Relaxed structures: P-3m1 BaMg2Sb2(0001) on Pm-3m BaSnO3(110)

5 cells of BaMg2Sb2(0001) on 4 of BaSnO3(110), with [1-100] along [001]; the film is strained by −0.3% and −2.3% in the plane and +0.9% along its normal. The learned potential PET-MAD placed the film on the substrate, for up to three pairs of terminations. DFT then relaxed up to 6 Å on each side of the interface, with the rest of the substrate held and the rest of the film rigid, and the same atoms of each slab alone.

The interface (43 Ba, 30 Mg, 84 O, 30 Sb and 28 Sn atoms), relaxed in r2SCAN+rVV10:
215
Lattice="-8.2465 0 0 -4.1233 -11.6624 0 0 0 57.6" pbc="T T F"
O -10.307 -7.192 6.663
O -6.184 -7.192 6.663
O -6.184 -1.361 6.663
O -2.061 -1.361 6.663
Ba -8.245 -5.979 7.671
Ba -4.122 -5.979 7.671
Ba -8.245 -0.147 7.671
Ba -4.122 -0.147 7.671
O -8.245 -9.041 7.815
O -4.122 -9.041 7.815
O -8.245 -3.21 7.815
O -4.122 -3.21 7.815
Sn -10.307 -8.688 7.912
Sn -6.183 -8.688 7.912
Sn -6.183 -2.857 7.912
Sn -2.06 -2.857 7.912
O -10.308 -10.358 9.111
O -6.185 -10.358 9.111
O -6.185 -4.527 9.111
O -2.061 -4.527 9.111
O -10.312 -7.433 9.483
O -6.188 -7.433 9.483
O -6.188 -1.601 9.483
O -2.065 -1.601 9.483
O -8.247 -11.645 10.742
O -4.124 -11.645 10.742
Sn -10.309 -5.837 10.746
O -8.247 -5.814 10.742
Sn -6.185 -5.837 10.746
O -4.124 -5.814 10.742
Sn -6.185 -0.006 10.746
Sn -2.062 -0.006 10.746
Ba -8.249 -8.774 10.793
Ba -4.126 -8.774 10.793
Ba -8.249 -2.942 10.793
Ba -4.126 -2.942 10.793
O -10.308 -10.205 12.215
O -6.185 -10.205 12.215
O -10.308 -7.289 12.215
O -6.185 -7.289 12.215
O -6.185 -4.373 12.215
O -2.062 -4.373 12.215
O -6.185 -1.458 12.215
O -2.062 -1.458 12.215
Sn -10.308 -8.747 13.673
O -8.246 -8.747 13.673
Sn -6.185 -8.747 13.673
O -4.123 -8.747 13.673
Ba -8.247 -5.831 13.673
Ba -4.123 -5.831 13.673
O -8.247 -2.916 13.673
Sn -6.185 -2.916 13.673
O -4.123 -2.916 13.673
Sn -2.062 -2.916 13.673
Ba -4.123 0 13.673
Ba 0 0 13.673
O -10.308 -10.205 15.131
O -6.185 -10.205 15.131
O -10.308 -7.289 15.131
O -6.185 -7.289 15.131
O -6.185 -4.373 15.131
O -2.062 -4.373 15.131
O -6.185 -1.458 15.131
O -2.062 -1.458 15.131
Ba -8.246 -8.747 16.589
Ba -4.123 -8.747 16.589
O -8.247 -5.831 16.589
Sn -6.185 -5.831 16.589
O -4.123 -5.831 16.589
Sn -2.062 -5.831 16.589
Ba -8.247 -2.916 16.589
Ba -4.123 -2.916 16.589
Sn -6.185 0 16.589
O -4.123 0 16.589
Sn -2.062 0 16.589
O 0 0 16.589
O -10.308 -10.205 18.046
O -6.185 -10.205 18.046
O -10.308 -7.289 18.046
O -6.185 -7.289 18.046
O -6.185 -4.373 18.046
O -2.062 -4.373 18.046
O -6.185 -1.458 18.046
O -2.062 -1.458 18.046
Sn -10.308 -8.747 19.504
O -8.246 -8.747 19.504
Sn -6.185 -8.747 19.504
O -4.123 -8.747 19.504
Ba -8.247 -5.831 19.504
Ba -4.123 -5.831 19.504
O -8.247 -2.916 19.504
Sn -6.185 -2.916 19.504
O -4.123 -2.916 19.504
Sn -2.062 -2.916 19.504
Ba -4.123 0 19.504
Ba 0 0 19.504
O -10.308 -10.205 20.962
O -6.185 -10.205 20.962
O -10.308 -7.289 20.962
O -6.185 -7.289 20.962
O -6.185 -4.373 20.962
O -2.062 -4.373 20.962
O -6.185 -1.458 20.962
O -2.062 -1.458 20.962
O -8.24 -11.637 22.431
Ba -8.262 -8.759 22.372
Ba -4.097 -8.768 22.384
Sn -10.306 -5.844 22.432
Sn -6.178 -5.819 22.429
O -4.117 -5.806 22.431
Ba -8.221 -2.937 22.412
Ba -4.139 -2.945 22.406
O -8.245 -0.015 22.435
Sn -6.179 -0.009 22.434
Sn -2.059 -0.022 22.401
O -8.244 -5.827 22.453
O -10.336 -7.408 23.74
O -6.133 -7.325 23.809
O -6.129 -1.564 23.765
O -2.099 -1.552 23.77
O -10.315 -10.34 24.028
O -6.157 -10.343 23.991
O -6.18 -4.473 24.031
O -2.055 -4.54 24.074
O -8.24 -8.908 25.157
Sn -6.175 -8.741 25.206
O -4.096 -8.939 25.297
Sn -10.284 -8.697 25.303
O -8.229 -3.039 25.267
Sn -2.058 -2.896 25.279
Ba -8.19 -5.9 25.435
Ba -4.156 -5.941 25.45
O -4.131 -3.144 25.383
Sn -6.176 -2.799 25.365
Ba -4.084 -0.054 25.389
Ba -0.038 -0.067 25.407
O -10.29 -7.095 26.498
O -6.185 -1.131 26.533
O -2.07 -1.449 26.605
O -6.194 -7.553 26.746
Mg -6.165 -0.351 28.339
Mg -6.104 -8.656 28.378
Mg -10.169 -7.017 28.419
Mg -1.916 -1.937 28.459
Mg -5.946 -4.443 28.875
Sb -8.813 -9.445 29.003
Sb -8.744 -4.486 28.982
Sb -4.641 -11.259 29.209
Sb -4.518 -6.705 29.579
Sb -4.531 -2.208 29.604
Ba -7.306 -11.414 31.506
Ba -11.412 -9.164 31.511
Ba -7.376 -6.838 31.518
Ba -7.386 -2.08 31.536
Ba -3.092 -4.459 31.621
Sb -10.055 -11.454 33.771
Sb -5.931 -9.122 33.771
Sb -10.055 -6.79 33.771
Sb -5.931 -4.457 33.771
Sb -1.808 -2.125 33.771
Mg -4.544 -11.455 34.663
Mg -8.667 -9.122 34.663
Mg -4.544 -6.79 34.663
Mg -8.667 -4.457 34.663
Mg -4.544 -2.125 34.663
Mg -10.068 -11.455 36.675
Mg -5.945 -9.123 36.675
Mg -10.068 -6.79 36.675
Mg -5.945 -4.458 36.675
Mg -1.822 -2.125 36.675
Sb -4.559 -11.455 37.568
Sb -8.682 -9.122 37.568
Sb -4.559 -6.79 37.568
Sb -8.682 -4.457 37.568
Sb -4.559 -2.125 37.568
Ba -7.306 -11.455 39.783
Ba -11.43 -9.122 39.783
Ba -7.306 -6.79 39.783
Ba -3.183 -4.457 39.783
Ba -7.306 -2.125 39.783
Sb -10.055 -11.454 41.996
Sb -5.931 -9.122 41.996
Sb -10.055 -6.79 41.996
Sb -5.931 -4.457 41.996
Sb -1.808 -2.125 41.996
Mg -4.544 -11.455 42.888
Mg -8.667 -9.122 42.888
Mg -4.544 -6.79 42.888
Mg -8.667 -4.457 42.888
Mg -4.544 -2.125 42.888
Mg -10.068 -11.455 44.901
Mg -5.945 -9.123 44.901
Mg -10.068 -6.79 44.901
Mg -5.945 -4.458 44.901
Mg -1.822 -2.125 44.901
Sb -4.559 -11.455 45.794
Sb -8.682 -9.122 45.794
Sb -4.559 -6.79 45.794
Sb -8.682 -4.457 45.794
Sb -4.559 -2.125 45.794
Ba -7.292 -11.455 48.002
Ba -11.415 -9.123 48.002
Ba -7.292 -6.79 48.002
Ba -3.169 -4.457 48.002
Ba -7.292 -2.125 48.002
Sb -10.041 -11.46 50.325
Sb -5.918 -9.127 50.325
Sb -10.041 -6.795 50.325
Sb -5.918 -4.462 50.325
Sb -1.794 -2.13 50.325
Mg -4.529 -11.458 50.892
Mg -8.652 -9.125 50.892
Mg -4.529 -6.793 50.892
Mg -8.652 -4.46 50.892
Mg -4.529 -2.128 50.892

The strained slab of P-3m1 BaMg2Sb2(0001) alone (15 Ba, 30 Mg and 30 Sb atoms), relaxed in r2SCAN+rVV10:
75
Lattice="-8.2465 0 0 -4.1233 -11.6624 0 0 0 35.84" pbc="T T F"
Mg -10.025 -11.49 6.807
Mg -5.901 -9.156 6.805
Mg -10.024 -6.825 6.808
Mg -5.901 -4.493 6.808
Mg -1.777 -2.161 6.808
Sb -4.507 -11.491 7.387
Sb -8.631 -9.159 7.387
Sb -4.508 -6.827 7.388
Sb -8.631 -4.494 7.391
Sb -4.508 -2.161 7.389
Ba -7.253 -11.49 9.705
Ba -11.377 -9.158 9.707
Ba -7.253 -6.825 9.705
Ba -3.13 -4.493 9.708
Ba -7.252 -2.16 9.708
Sb -9.984 -11.491 11.914
Sb -5.861 -9.158 11.914
Sb -9.984 -6.826 11.914
Sb -5.861 -4.493 11.914
Sb -1.738 -2.161 11.914
Mg -4.473 -11.491 12.805
Mg -8.597 -9.159 12.805
Mg -4.473 -6.826 12.805
Mg -8.597 -4.494 12.805
Mg -4.473 -2.161 12.805
Mg -9.998 -11.492 14.818
Mg -5.874 -9.159 14.818
Mg -9.998 -6.827 14.818
Mg -5.874 -4.494 14.818
Mg -1.751 -2.162 14.818
Sb -4.488 -11.491 15.711
Sb -8.611 -9.159 15.711
Sb -4.488 -6.826 15.711
Sb -8.611 -4.494 15.711
Sb -4.488 -2.161 15.711
Ba -7.236 -11.491 17.926
Ba -11.359 -9.159 17.926
Ba -7.236 -6.826 17.926
Ba -3.112 -4.494 17.926
Ba -7.236 -2.161 17.926
Sb -9.984 -11.491 20.139
Sb -5.861 -9.158 20.139
Sb -9.984 -6.826 20.139
Sb -5.861 -4.493 20.139
Sb -1.738 -2.161 20.139
Mg -4.473 -11.491 21.031
Mg -8.597 -9.159 21.031
Mg -4.473 -6.826 21.031
Mg -8.597 -4.494 21.031
Mg -4.473 -2.161 21.031
Mg -9.998 -11.492 23.044
Mg -5.874 -9.159 23.044
Mg -9.998 -6.827 23.044
Mg -5.874 -4.494 23.044
Mg -1.751 -2.162 23.044
Sb -4.488 -11.491 23.936
Sb -8.611 -9.159 23.936
Sb -4.488 -6.826 23.936
Sb -8.611 -4.494 23.936
Sb -4.488 -2.161 23.936
Ba -7.221 -11.491 26.145
Ba -11.345 -9.159 26.145
Ba -7.221 -6.826 26.145
Ba -3.098 -4.494 26.145
Ba -7.221 -2.161 26.145
Sb -9.97 -11.496 28.468
Sb -5.847 -9.164 28.468
Sb -9.97 -6.831 28.468
Sb -5.847 -4.499 28.468
Sb -1.724 -2.166 28.468
Mg -4.458 -11.494 29.035
Mg -8.582 -9.161 29.035
Mg -4.459 -6.829 29.035
Mg -8.582 -4.496 29.035
Mg -4.459 -2.164 29.035
